Relaxed structures from a DFT study of an adlayer of NO on Co/Si-terminated CoSi2(110)

They can include metastable forms and reference structures, such as a clean host or a free molecule. Learned potentials proposed many of the starting structures, and made any amorphous part.

A slab (Co30N12O12Si60), relaxed in rev-vdW-DF2 with the first 54 atoms held:
114
Lattice="11.3475 0 0 -3.7825 10.6985 0 0 0 25" pbc="T T F"
Co 0 0 6
Si 6.935 0.446 6
Si 9.456 1.337 6
Co 5.043 1.783 6
Si 0.63 2.229 6
Si 3.152 3.12 6
Co -1.261 3.566 6
Si 5.674 4.012 6
Si 8.195 4.904 6
Co 3.783 5.349 6
Si -0.63 5.795 6
Si 1.891 6.687 6
Co -2.522 7.132 6
Si 4.413 7.578 6
Si 6.935 8.47 6
Co 2.522 8.915 6
Si -1.891 9.361 6
Si 0.63 10.253 6
Si 1.261 0.446 7.891
Co 8.195 0.892 7.891
Si 3.783 1.337 7.891
Si 6.304 2.229 7.891
Co 1.891 2.675 7.891
Si 8.826 3.12 7.891
Si 0 4.012 7.891
Co 6.935 4.458 7.891
Si 2.522 4.904 7.891
Si 5.043 5.795 7.891
Co 0.63 6.241 7.891
Si 7.565 6.687 7.891
Si -1.261 7.578 7.891
Co 5.674 8.024 7.891
Si 1.261 8.47 7.891
Si 3.782 9.361 7.891
Co -0.63 9.807 7.891
Si 6.304 10.253 7.891
Co 0 0 9.783
Si 6.935 0.446 9.783
Si 9.456 1.337 9.783
Co 5.043 1.783 9.783
Si 0.63 2.229 9.783
Si 3.152 3.12 9.783
Co -1.261 3.566 9.783
Si 5.674 4.012 9.783
Si 8.195 4.904 9.783
Co 3.783 5.349 9.783
Si -0.63 5.795 9.783
Si 1.891 6.687 9.783
Co -2.522 7.132 9.783
Si 4.413 7.578 9.783
Si 6.935 8.47 9.783
Co 2.522 8.915 9.783
Si -1.891 9.361 9.783
Si 0.63 10.253 9.783
Si 1.256 0.43 11.686
Co 8.205 0.912 11.666
Si 3.775 1.321 11.671
Si 6.268 2.21 11.682
Co 1.891 2.674 11.656
Si 8.862 3.139 11.683
Si 0.007 4.028 11.671
Co 6.925 4.437 11.665
Si 2.526 4.919 11.686
Si 5.039 5.78 11.686
Co 0.64 6.261 11.665
Si 7.557 6.67 11.671
Si -1.297 7.559 11.683
Co 5.674 8.024 11.656
Si 1.297 8.488 11.683
Si 3.79 9.378 11.671
Co -0.64 9.786 11.665
Si 6.308 10.268 11.686
Si 6.915 0.527 13.485
Si 9.468 1.412 13.492
Si 0.643 2.209 13.482
Si 3.138 3.142 13.482
Si 5.661 3.937 13.491
Si 8.213 4.823 13.486
Si -0.649 5.876 13.486
Si 1.904 6.761 13.491
Si 4.426 7.558 13.482
Si 6.921 8.491 13.482
Si -1.904 9.287 13.491
Si 0.649 10.172 13.485
Co 4.935 1.72 13.749
Co -1.155 3.629 13.749
Co 8.719 7.07 13.749
Co 2.629 8.978 13.749
Co 0.001 0 13.776
Co 3.783 5.35 13.775
N 8.1 1.216 14.704
N 1.89 2.677 14.746
N 7.028 4.133 14.704
N 0.536 6.567 14.704
N 5.674 8.025 14.746
N -0.537 9.483 14.704
N 0.004 0 15.441
N 4.836 1.646 15.415
N -1.058 3.704 15.416
N 3.787 5.35 15.44
N 8.622 6.994 15.415
N 2.727 9.051 15.415
O 7.963 1.593 15.899
O 7.164 3.757 15.899
O 0.399 6.944 15.899
O -0.4 9.108 15.9
O 1.89 2.678 16
O 5.674 8.026 16
O 4.591 1.513 16.537
O -0.816 3.838 16.538
O 8.38 6.856 16.537
O 2.971 9.182 16.538
O 0.009 0.001 16.597
O 3.791 5.35 16.596

A slab (Co30N12O12Si60), relaxed in rev-vdW-DF2 with the first 54 atoms held:
114
Lattice="11.3475 0 0 -3.7825 10.6985 0 0 0 25" pbc="T T F"
Co 0 0 6
Si 6.935 0.446 6
Si 9.456 1.337 6
Co 5.043 1.783 6
Si 0.63 2.229 6
Si 3.152 3.12 6
Co -1.261 3.566 6
Si 5.674 4.012 6
Si 8.195 4.904 6
Co 3.783 5.349 6
Si -0.63 5.795 6
Si 1.891 6.687 6
Co -2.522 7.132 6
Si 4.413 7.578 6
Si 6.935 8.47 6
Co 2.522 8.915 6
Si -1.891 9.361 6
Si 0.63 10.253 6
Si 1.261 0.446 7.891
Co 8.195 0.892 7.891
Si 3.783 1.337 7.891
Si 6.304 2.229 7.891
Co 1.891 2.675 7.891
Si 8.826 3.12 7.891
Si 0 4.012 7.891
Co 6.935 4.458 7.891
Si 2.522 4.904 7.891
Si 5.043 5.795 7.891
Co 0.63 6.241 7.891
Si 7.565 6.687 7.891
Si -1.261 7.578 7.891
Co 5.674 8.024 7.891
Si 1.261 8.47 7.891
Si 3.782 9.361 7.891
Co -0.63 9.807 7.891
Si 6.304 10.253 7.891
Co 0 0 9.783
Si 6.935 0.446 9.783
Si 9.456 1.337 9.783
Co 5.043 1.783 9.783
Si 0.63 2.229 9.783
Si 3.152 3.12 9.783
Co -1.261 3.566 9.783
Si 5.674 4.012 9.783
Si 8.195 4.904 9.783
Co 3.783 5.349 9.783
Si -0.63 5.795 9.783
Si 1.891 6.687 9.783
Co -2.522 7.132 9.783
Si 4.413 7.578 9.783
Si 6.935 8.47 9.783
Co 2.522 8.915 9.783
Si -1.891 9.361 9.783
Si 0.63 10.253 9.783
Si 1.268 0.462 11.671
Co 8.186 0.871 11.664
Si 3.787 1.353 11.686
Si 6.3 2.214 11.686
Co 1.901 2.695 11.665
Si 8.819 3.104 11.671
Si -0.036 3.993 11.683
Co 6.935 4.458 11.655
Si 2.557 4.922 11.683
Si 5.05 5.812 11.671
Co 0.62 6.22 11.665
Si 7.569 6.702 11.686
Si -1.265 7.563 11.687
Co 5.683 8.044 11.665
Si 1.254 8.453 11.671
Si 3.747 9.343 11.683
Co -0.631 9.807 11.655
Si 6.34 10.271 11.682
Si 6.921 0.372 13.49
Si 9.476 1.256 13.484
Si 0.611 2.31 13.485
Si 3.166 3.194 13.49
Si 5.687 3.992 13.482
Si 8.182 4.925 13.482
Si -0.643 5.72 13.491
Si 1.911 6.606 13.485
Si 4.394 7.659 13.485
Si 6.948 8.543 13.49
Si -1.878 9.342 13.482
Si 0.617 10.274 13.481
Co 0.107 0.063 13.749
Co 3.889 5.412 13.749
Co 2.414 8.853 13.749
Co 5.044 1.784 13.775
Co 9.979 3.503 13.75
Co -2.52 7.133 13.776
N 8.29 0.568 14.702
N 1.797 2.999 14.702
N 6.934 4.46 14.746
N 0.726 5.917 14.703
N 5.579 8.347 14.703
N -0.63 9.81 14.745
N 0.206 0.142 15.415
N 5.045 1.786 15.44
N 9.878 3.428 15.416
N 3.987 5.488 15.415
N -2.514 7.133 15.441
N 2.312 8.777 15.415
O 8.429 0.189 15.896
O 1.66 3.378 15.897
O 0.865 5.539 15.897
O 5.441 8.726 15.897
O 6.933 4.464 15.999
O -0.631 9.815 15.999
O 0.45 0.282 16.536
O 9.633 3.296 16.538
O 4.229 5.624 16.537
O 2.063 8.642 16.536
O 5.049 1.79 16.596
O -2.506 7.135 16.597

A slab (Co30N12O12Si60), relaxed in rev-vdW-DF2 with the first 54 atoms held:
114
Lattice="11.3475 0 0 -3.7825 10.6985 0 0 0 25" pbc="T T F"
Co 0 0 6
Si 6.935 0.446 6
Si 9.456 1.337 6
Co 5.043 1.783 6
Si 0.63 2.229 6
Si 3.152 3.12 6
Co -1.261 3.566 6
Si 5.674 4.012 6
Si 8.195 4.904 6
Co 3.783 5.349 6
Si -0.63 5.795 6
Si 1.891 6.687 6
Co -2.522 7.132 6
Si 4.413 7.578 6
Si 6.935 8.47 6
Co 2.522 8.915 6
Si -1.891 9.361 6
Si 0.63 10.253 6
Si 1.261 0.446 7.891
Co 8.195 0.892 7.891
Si 3.783 1.337 7.891
Si 6.304 2.229 7.891
Co 1.891 2.675 7.891
Si 8.826 3.12 7.891
Si 0 4.012 7.891
Co 6.935 4.458 7.891
Si 2.522 4.904 7.891
Si 5.043 5.795 7.891
Co 0.63 6.241 7.891
Si 7.565 6.687 7.891
Si -1.261 7.578 7.891
Co 5.674 8.024 7.891
Si 1.261 8.47 7.891
Si 3.782 9.361 7.891
Co -0.63 9.807 7.891
Si 6.304 10.253 7.891
Co 0 0 9.783
Si 6.935 0.446 9.783
Si 9.456 1.337 9.783
Co 5.043 1.783 9.783
Si 0.63 2.229 9.783
Si 3.152 3.12 9.783
Co -1.261 3.566 9.783
Si 5.674 4.012 9.783
Si 8.195 4.904 9.783
Co 3.783 5.349 9.783
Si -0.63 5.795 9.783
Si 1.891 6.687 9.783
Co -2.522 7.132 9.783
Si 4.413 7.578 9.783
Si 6.935 8.47 9.783
Co 2.522 8.915 9.783
Si -1.891 9.361 9.783
Si 0.63 10.253 9.783
Si 1.268 0.463 11.671
Co 8.185 0.871 11.665
Si 3.787 1.353 11.686
Si 6.3 2.214 11.687
Co 1.901 2.695 11.665
Si 8.818 3.103 11.671
Si -0.036 3.993 11.683
Co 6.935 4.458 11.656
Si 2.558 4.922 11.683
Si 5.051 5.812 11.671
Co 0.621 6.219 11.665
Si 7.569 6.702 11.687
Si -1.265 7.563 11.686
Co 5.684 8.044 11.665
Si 1.253 8.453 11.671
Si 3.746 9.342 11.682
Co -0.63 9.807 11.655
Si 6.34 10.271 11.682
Si 6.922 0.369 13.491
Si 9.476 1.254 13.485
Si 0.611 2.311 13.484
Si 3.165 3.195 13.492
Si 5.686 3.993 13.483
Si 8.183 4.926 13.482
Si -0.643 5.718 13.491
Si 1.909 6.604 13.485
Si 4.393 7.66 13.485
Si 6.948 8.544 13.491
Si -1.877 9.342 13.481
Si 0.617 10.275 13.48
Co 0.108 0.064 13.749
Co 9.977 3.501 13.749
Co 3.889 5.414 13.749
Co 2.413 8.851 13.749
Co 5.047 1.784 13.776
Co -2.519 7.133 13.776
N 8.291 0.564 14.702
N 1.795 3.001 14.703
N 6.934 4.463 14.745
N 0.726 5.913 14.703
N 5.578 8.351 14.702
N -0.63 9.811 14.745
N 0.206 0.142 15.415
N 5.065 1.784 15.44
N 9.869 3.419 15.414
N 3.989 5.496 15.415
N -2.512 7.133 15.44
N 2.311 8.775 15.415
O 8.428 0.188 15.898
O 1.657 3.377 15.898
O 0.863 5.539 15.899
O 5.439 8.727 15.897
O 6.932 4.473 16
O -0.632 9.819 15.999
O 0.451 0.281 16.536
O 9.616 3.275 16.533
O 4.234 5.641 16.535
O 2.064 8.639 16.536
O 5.087 1.784 16.596
O -2.501 7.133 16.596

A slab (Co30N12O12Si60), relaxed in rev-vdW-DF2 with the first 54 atoms held:
114
Lattice="11.3475 0 0 -3.7825 10.6985 0 0 0 25" pbc="T T F"
Co 0 0 6
Si 6.935 0.446 6
Si 9.456 1.337 6
Co 5.043 1.783 6
Si 0.63 2.229 6
Si 3.152 3.12 6
Co -1.261 3.566 6
Si 5.674 4.012 6
Si 8.195 4.904 6
Co 3.783 5.349 6
Si -0.63 5.795 6
Si 1.891 6.687 6
Co -2.522 7.132 6
Si 4.413 7.578 6
Si 6.935 8.47 6
Co 2.522 8.915 6
Si -1.891 9.361 6
Si 0.63 10.253 6
Si 1.261 0.446 7.891
Co 8.195 0.892 7.891
Si 3.783 1.337 7.891
Si 6.304 2.229 7.891
Co 1.891 2.675 7.891
Si 8.826 3.12 7.891
Si 0 4.012 7.891
Co 6.935 4.458 7.891
Si 2.522 4.904 7.891
Si 5.043 5.795 7.891
Co 0.63 6.241 7.891
Si 7.565 6.687 7.891
Si -1.261 7.578 7.891
Co 5.674 8.024 7.891
Si 1.261 8.47 7.891
Si 3.782 9.361 7.891
Co -0.63 9.807 7.891
Si 6.304 10.253 7.891
Co 0 0 9.783
Si 6.935 0.446 9.783
Si 9.456 1.337 9.783
Co 5.043 1.783 9.783
Si 0.63 2.229 9.783
Si 3.152 3.12 9.783
Co -1.261 3.566 9.783
Si 5.674 4.012 9.783
Si 8.195 4.904 9.783
Co 3.783 5.349 9.783
Si -0.63 5.795 9.783
Si 1.891 6.687 9.783
Co -2.522 7.132 9.783
Si 4.413 7.578 9.783
Si 6.935 8.47 9.783
Co 2.522 8.915 9.783
Si -1.891 9.361 9.783
Si 0.63 10.253 9.783
Co -0.656 9.805 11.647
Si 1.24 0.437 11.678
Co 8.187 0.89 11.654
Si 3.781 1.337 11.669
Si 6.281 2.227 11.674
Co 1.894 2.67 11.655
Si 8.856 3.125 11.684
Si 0.005 3.997 11.664
Co 6.95 4.463 11.659
Si 2.548 4.901 11.676
Si 5.053 5.789 11.692
Co 0.655 6.233 11.657
Si 7.593 6.716 11.736
Si -1.253 7.559 11.668
Co 5.691 8.011 11.671
Si 1.249 8.481 11.668
Si 3.769 9.351 11.692
Si 6.306 10.255 11.69
Si 6.881 0.489 13.465
Si 9.435 1.364 13.481
Si 0.648 2.174 13.476
Si 3.138 3.159 13.486
Si 5.701 3.963 13.475
Si 8.262 4.873 13.476
Si -0.552 5.737 13.494
Si 1.933 6.688 13.473
Si 4.337 7.609 13.493
Si -1.97 9.343 13.462
Si 0.579 10.258 13.477
Co 4.962 1.773 13.742
Co -1.173 3.542 13.748
Co 3.839 5.356 13.749
Co -2.339 7.066 13.733
Si 6.744 8.518 13.658
Co 2.452 8.953 13.737
Co 7.51 10.672 13.771
N 8.073 1.153 14.689
N 1.893 2.646 14.742
N 7.064 4.174 14.686
N 0.712 6.171 14.749
N -0.716 9.844 14.717
N 5.284 8.344 14.793
O 6.581 7.469 14.971
N 4.911 1.768 15.413
N -1.122 3.538 15.419
N 4.028 5.404 15.402
N -2.137 7.179 15.398
N 2.449 8.98 15.401
N 7.404 10.655 15.436
O 7.931 1.552 15.876
O 7.201 3.771 15.87
O 1.897 2.601 15.992
O 0.77 6.079 15.997
O -0.773 9.948 15.963
O 4.68 1.721 16.543
O -0.878 3.553 16.547
O 4.251 5.483 16.532
O -1.719 7.245 16.474
O 2.424 9.014 16.555
O 7.189 10.527 16.563

A slab (Co30N13O13Si60), relaxed in rev-vdW-DF2 with the first 54 atoms held:
116
Lattice="11.3475 0 0 -3.7825 10.6985 0 0 0 25" pbc="T T F"
Co 0 0 6
Si 6.935 0.446 6
Si 9.456 1.337 6
Co 5.043 1.783 6
Si 0.63 2.229 6
Si 3.152 3.12 6
Co -1.261 3.566 6
Si 5.674 4.012 6
Si 8.195 4.904 6
Co 3.783 5.349 6
Si -0.63 5.795 6
Si 1.891 6.687 6
Co -2.522 7.132 6
Si 4.413 7.578 6
Si 6.935 8.47 6
Co 2.522 8.915 6
Si -1.891 9.361 6
Si 0.63 10.253 6
Si 1.261 0.446 7.891
Co 8.195 0.892 7.891
Si 3.783 1.337 7.891
Si 6.304 2.229 7.891
Co 1.891 2.675 7.891
Si 8.826 3.12 7.891
Si 0 4.012 7.891
Co 6.935 4.458 7.891
Si 2.522 4.904 7.891
Si 5.043 5.795 7.891
Co 0.63 6.241 7.891
Si 7.565 6.687 7.891
Si -1.261 7.578 7.891
Co 5.674 8.024 7.891
Si 1.261 8.47 7.891
Si 3.782 9.361 7.891
Co -0.63 9.807 7.891
Si 6.304 10.253 7.891
Co 0 0 9.783
Si 6.935 0.446 9.783
Si 9.456 1.337 9.783
Co 5.043 1.783 9.783
Si 0.63 2.229 9.783
Si 3.152 3.12 9.783
Co -1.261 3.566 9.783
Si 5.674 4.012 9.783
Si 8.195 4.904 9.783
Co 3.783 5.349 9.783
Si -0.63 5.795 9.783
Si 1.891 6.687 9.783
Co -2.522 7.132 9.783
Si 4.413 7.578 9.783
Si 6.935 8.47 9.783
Co 2.522 8.915 9.783
Si -1.891 9.361 9.783
Si 0.63 10.253 9.783
Si 0.085 4.076 11.508
Si 1.234 0.386 11.646
Co 8.23 0.833 11.649
Si 8.775 3.107 11.631
Co 0.637 6.297 11.63
Si 3.817 1.37 11.683
Si 6.348 2.233 11.666
Co 6.967 4.494 11.719
Si 2.524 4.894 11.661
Si 5.017 5.763 11.662
Si 7.603 6.704 11.671
Si -1.272 7.609 11.678
Co 5.673 7.985 11.659
Si 1.272 8.516 11.68
Si 3.788 9.327 11.667
Co -0.636 9.833 11.664
Si 6.325 10.191 11.675
Co 1.831 2.639 11.819
N 9.552 3.017 13.397
Si 1.903 6.726 13.445
Si 4.368 7.475 13.438
Si 6.97 0.409 13.47
Si 9.452 1.187 13.524
Si 3.231 3.024 13.543
Si 5.581 4.095 13.467
Si -0.597 5.944 13.504
Si 6.914 8.29 13.521
Si -1.894 9.412 13.513
Si 0.68 10.328 13.45
Si 0.962 1.722 13.725
Co 5.214 1.831 13.716
Si 7.966 5.056 13.694
Co 3.617 5.273 13.724
Co 2.544 8.916 13.732
Co -0.045 3.72 13.758
Co -2.46 7.139 13.825
Co 7.428 10.514 13.884
O 8.65 3.629 14.367
N 0.614 6.517 14.74
N 5.667 7.641 14.691
N -0.627 10.051 14.696
N 8.197 0.78 14.772
N 2.344 2.021 14.842
N 6.51 4.994 14.763
N 5.383 1.945 15.382
N 0.123 3.958 15.401
N 3.484 5.268 15.397
N 2.606 8.959 15.397
N -2.44 7.292 15.485
N 7.223 10.356 15.53
O 0.556 6.839 15.945
O 5.674 7.366 15.924
O -0.632 10.271 15.933
O 8.161 0.862 16.026
O 2.587 1.718 16.035
O 6.289 5.285 15.97
O 5.715 2.132 16.473
O 0.116 4.249 16.523
O 3.129 5.186 16.497
O 2.713 9.024 16.544
O -2.425 7.414 16.633
O 6.966 10.279 16.653

A slab (Co30N13O13Si60), relaxed in rev-vdW-DF2 with the first 54 atoms held:
116
Lattice="11.3475 0 0 -3.7825 10.6985 0 0 0 25" pbc="T T F"
Co 0 0 6
Si 6.935 0.446 6
Si 9.456 1.337 6
Co 5.043 1.783 6
Si 0.63 2.229 6
Si 3.152 3.12 6
Co -1.261 3.566 6
Si 5.674 4.012 6
Si 8.195 4.904 6
Co 3.783 5.349 6
Si -0.63 5.795 6
Si 1.891 6.687 6
Co -2.522 7.132 6
Si 4.413 7.578 6
Si 6.935 8.47 6
Co 2.522 8.915 6
Si -1.891 9.361 6
Si 0.63 10.253 6
Si 1.261 0.446 7.891
Co 8.195 0.892 7.891
Si 3.783 1.337 7.891
Si 6.304 2.229 7.891
Co 1.891 2.675 7.891
Si 8.826 3.12 7.891
Si 0 4.012 7.891
Co 6.935 4.458 7.891
Si 2.522 4.904 7.891
Si 5.043 5.795 7.891
Co 0.63 6.241 7.891
Si 7.565 6.687 7.891
Si -1.261 7.578 7.891
Co 5.674 8.024 7.891
Si 1.261 8.47 7.891
Si 3.782 9.361 7.891
Co -0.63 9.807 7.891
Si 6.304 10.253 7.891
Co 0 0 9.783
Si 6.935 0.446 9.783
Si 9.456 1.337 9.783
Co 5.043 1.783 9.783
Si 0.63 2.229 9.783
Si 3.152 3.12 9.783
Co -1.261 3.566 9.783
Si 5.674 4.012 9.783
Si 8.195 4.904 9.783
Co 3.783 5.349 9.783
Si -0.63 5.795 9.783
Si 1.891 6.687 9.783
Co -2.522 7.132 9.783
Si 4.413 7.578 9.783
Si 6.935 8.47 9.783
Co 2.522 8.915 9.783
Si -1.891 9.361 9.783
Si 0.63 10.253 9.783
Si 0.085 4.076 11.507
Si 1.234 0.386 11.646
Co 8.23 0.834 11.649
Si 8.776 3.107 11.632
Co 0.637 6.297 11.63
Si 3.817 1.37 11.683
Si 6.348 2.233 11.666
Co 6.967 4.494 11.719
Si 2.524 4.894 11.661
Si 5.017 5.763 11.662
Si 7.603 6.704 11.671
Si -1.272 7.61 11.678
Co 5.673 7.985 11.659
Si 1.272 8.516 11.68
Si 3.788 9.327 11.667
Co -0.636 9.833 11.664
Si 6.324 10.191 11.675
Co 1.832 2.639 11.818
N 9.552 3.018 13.398
Si 1.902 6.726 13.445
Si 4.367 7.475 13.437
Si 6.969 0.408 13.469
Si 9.451 1.187 13.524
Si 3.231 3.024 13.543
Si 5.58 4.094 13.466
Si -0.598 5.943 13.504
Si 6.913 8.29 13.522
Si -1.894 9.412 13.513
Si 0.679 10.328 13.45
Si 0.961 1.722 13.724
Co 5.214 1.831 13.716
Si 7.965 5.057 13.695
Co 3.616 5.273 13.725
Co 2.543 8.915 13.732
Co -0.045 3.721 13.758
Co -2.46 7.139 13.825
Co 7.427 10.514 13.884
O 8.65 3.629 14.368
N 0.611 6.518 14.739
N 5.666 7.64 14.691
N -0.627 10.051 14.697
N 8.196 0.78 14.772
N 2.341 2.022 14.842
N 6.509 4.993 14.763
N 5.385 1.945 15.382
N 0.124 3.962 15.4
N 3.483 5.271 15.397
N 2.604 8.961 15.397
N -2.44 7.293 15.485
N 7.221 10.357 15.53
O 0.551 6.844 15.943
O 5.672 7.365 15.924
O -0.632 10.27 15.934
O 8.158 0.861 16.026
O 2.582 1.718 16.035
O 6.286 5.283 15.97
O 5.717 2.131 16.473
O 0.118 4.253 16.522
O 3.128 5.194 16.498
O 2.708 9.03 16.544
O -2.429 7.415 16.633
O 6.963 10.283 16.653

A slab (Co30N13O13Si60), relaxed in rev-vdW-DF2 with the first 54 atoms held:
116
Lattice="11.3475 0 0 -3.7825 10.6985 0 0 0 25" pbc="T T F"
Co 0 0 6
Si 6.935 0.446 6
Si 9.456 1.337 6
Co 5.043 1.783 6
Si 0.63 2.229 6
Si 3.152 3.12 6
Co -1.261 3.566 6
Si 5.674 4.012 6
Si 8.195 4.904 6
Co 3.783 5.349 6
Si -0.63 5.795 6
Si 1.891 6.687 6
Co -2.522 7.132 6
Si 4.413 7.578 6
Si 6.935 8.47 6
Co 2.522 8.915 6
Si -1.891 9.361 6
Si 0.63 10.253 6
Si 1.261 0.446 7.891
Co 8.195 0.892 7.891
Si 3.783 1.337 7.891
Si 6.304 2.229 7.891
Co 1.891 2.675 7.891
Si 8.826 3.12 7.891
Si 0 4.012 7.891
Co 6.935 4.458 7.891
Si 2.522 4.904 7.891
Si 5.043 5.795 7.891
Co 0.63 6.241 7.891
Si 7.565 6.687 7.891
Si -1.261 7.578 7.891
Co 5.674 8.024 7.891
Si 1.261 8.47 7.891
Si 3.782 9.361 7.891
Co -0.63 9.807 7.891
Si 6.304 10.253 7.891
Co 0 0 9.783
Si 6.935 0.446 9.783
Si 9.456 1.337 9.783
Co 5.043 1.783 9.783
Si 0.63 2.229 9.783
Si 3.152 3.12 9.783
Co -1.261 3.566 9.783
Si 5.674 4.012 9.783
Si 8.195 4.904 9.783
Co 3.783 5.349 9.783
Si -0.63 5.795 9.783
Si 1.891 6.687 9.783
Co -2.522 7.132 9.783
Si 4.413 7.578 9.783
Si 6.935 8.47 9.783
Co 2.522 8.915 9.783
Si -1.891 9.361 9.783
Si 0.63 10.253 9.783
Si 0.107 4.015 11.469
Si 8.781 3.1 11.623
Si 1.243 0.436 11.676
Co 8.237 0.89 11.706
Si 3.835 1.333 11.677
Si 6.334 2.244 11.666
Co 1.942 2.673 11.683
Co 6.925 4.517 11.656
Si 2.58 4.916 11.693
Si 5.034 5.811 11.677
Si 7.552 6.741 11.673
Si -1.298 7.607 11.655
Co 5.655 8.037 11.66
Si 1.25 8.456 11.665
Si 3.754 9.361 11.653
Co -0.646 9.805 11.657
Si 6.333 10.261 11.672
Co 0.607 6.209 11.805
Si 6.903 0.327 13.436
N 9.353 3.663 13.379
Si 4.326 7.608 13.437
Si 3.273 3.1 13.479
Si 5.701 4.006 13.479
Si 8.117 5.032 13.52
Si 6.823 8.575 13.517
Si -1.922 9.405 13.5
Si 0.612 10.305 13.458
Si 0.831 2.072 13.565
Si 1.962 6.631 13.554
Si 9.348 1.091 13.677
Co 5.171 1.782 13.721
Co -0.161 4.141 13.726
Si -0.644 6.346 13.698
Co 2.386 8.874 13.703
Co 11.329 0.036 13.826
Co 3.816 5.342 13.789
Co 8.681 7.207 13.885
O 9.013 2.631 14.354
N 8.174 0.232 14.739
N 2.198 2.308 14.749
N 5.446 8.28 14.69
N -0.683 10.036 14.711
N 6.888 4.528 14.762
N 0.704 6.747 14.899
N 5.335 1.731 15.385
N 0.175 4.069 15.354
N 3.926 5.365 15.45
N 2.346 8.959 15.399
N 11.335 0.026 15.497
N 8.402 7.218 15.526
O 2.4 1.964 15.937
O 5.269 8.528 15.917
O -0.769 10.348 15.923
O 4.398 10.547 15.941
O 6.95 4.36 16.009
O 0.709 6.789 16.142
O 5.623 1.678 16.502
O 0.42 3.956 16.48
O 1.974 8.9 16.49
O 11.265 0.102 16.647
O 4.027 5.404 16.601
O 8.144 7.163 16.651

A slab (Co30N13O13Si60), relaxed in rev-vdW-DF2 with the first 54 atoms held:
116
Lattice="11.3475 0 0 -3.7825 10.6985 0 0 0 25" pbc="T T F"
Co 0 0 6
Si 6.935 0.446 6
Si 9.456 1.337 6
Co 5.043 1.783 6
Si 0.63 2.229 6
Si 3.152 3.12 6
Co -1.261 3.566 6
Si 5.674 4.012 6
Si 8.195 4.904 6
Co 3.783 5.349 6
Si -0.63 5.795 6
Si 1.891 6.687 6
Co -2.522 7.132 6
Si 4.413 7.578 6
Si 6.935 8.47 6
Co 2.522 8.915 6
Si -1.891 9.361 6
Si 0.63 10.253 6
Si 1.261 0.446 7.891
Co 8.195 0.892 7.891
Si 3.783 1.337 7.891
Si 6.304 2.229 7.891
Co 1.891 2.675 7.891
Si 8.826 3.12 7.891
Si 0 4.012 7.891
Co 6.935 4.458 7.891
Si 2.522 4.904 7.891
Si 5.043 5.795 7.891
Co 0.63 6.241 7.891
Si 7.565 6.687 7.891
Si -1.261 7.578 7.891
Co 5.674 8.024 7.891
Si 1.261 8.47 7.891
Si 3.782 9.361 7.891
Co -0.63 9.807 7.891
Si 6.304 10.253 7.891
Co 0 0 9.783
Si 6.935 0.446 9.783
Si 9.456 1.337 9.783
Co 5.043 1.783 9.783
Si 0.63 2.229 9.783
Si 3.152 3.12 9.783
Co -1.261 3.566 9.783
Si 5.674 4.012 9.783
Si 8.195 4.904 9.783
Co 3.783 5.349 9.783
Si -0.63 5.795 9.783
Si 1.891 6.687 9.783
Co -2.522 7.132 9.783
Si 4.413 7.578 9.783
Si 6.935 8.47 9.783
Co 2.522 8.915 9.783
Si -1.891 9.361 9.783
Si 0.63 10.253 9.783
Si 0.079 4.081 11.517
Co 8.235 0.816 11.636
Si 8.783 3.084 11.633
Co 0.622 6.299 11.634
Si 1.231 0.402 11.667
Si 3.811 1.371 11.677
Si 6.362 2.212 11.659
Co 6.973 4.476 11.724
Si 2.532 4.924 11.674
Si 5.039 5.781 11.662
Si 7.584 6.698 11.682
Si -1.288 7.61 11.677
Co 5.671 7.987 11.653
Si 1.258 8.507 11.666
Si 3.763 9.319 11.666
Co -0.645 9.829 11.662
Si 6.344 10.197 11.669
Co 1.857 2.672 11.808
Si 6.967 0.364 13.447
N 9.542 2.94 13.401
Si 4.333 7.575 13.442
Si 0.656 10.339 13.437
Si 9.474 1.101 13.525
Si 3.264 3.075 13.529
Si 5.585 4.055 13.451
Si -0.653 5.94 13.488
Si 1.872 6.705 13.466
Si 6.89 8.417 13.501
Si -1.873 9.379 13.52
Si 1.016 1.793 13.724
Co 5.218 1.811 13.702
Si 7.973 4.985 13.705
Co 3.677 5.346 13.745
Co 2.439 8.904 13.711
Co -0.092 3.72 13.768
Co 8.79 7.112 13.837
Co 7.548 10.578 13.862
O 8.645 3.547 14.377
N 8.251 0.527 14.72
N 0.558 6.473 14.744
N 5.51 8.179 14.691
N -0.605 10.027 14.711
N 6.523 4.804 14.815
N 2.378 2.118 14.851
N 5.443 1.845 15.367
N 0.122 3.922 15.408
N 3.537 5.375 15.41
N 2.374 8.965 15.384
N 8.755 7.265 15.496
N 7.482 10.536 15.535
O 8.358 0.065 15.897
O 5.342 8.581 15.873
O -0.615 10.288 15.938
O 2.649 1.796 16.034
O 6.332 4.931 16.045
O 0.477 6.74 15.961
O 5.84 1.932 16.45
O 0.244 4.181 16.531
O 3.24 5.416 16.529
O 2.111 8.997 16.507
O 8.634 7.364 16.641
O 7.565 10.642 16.682
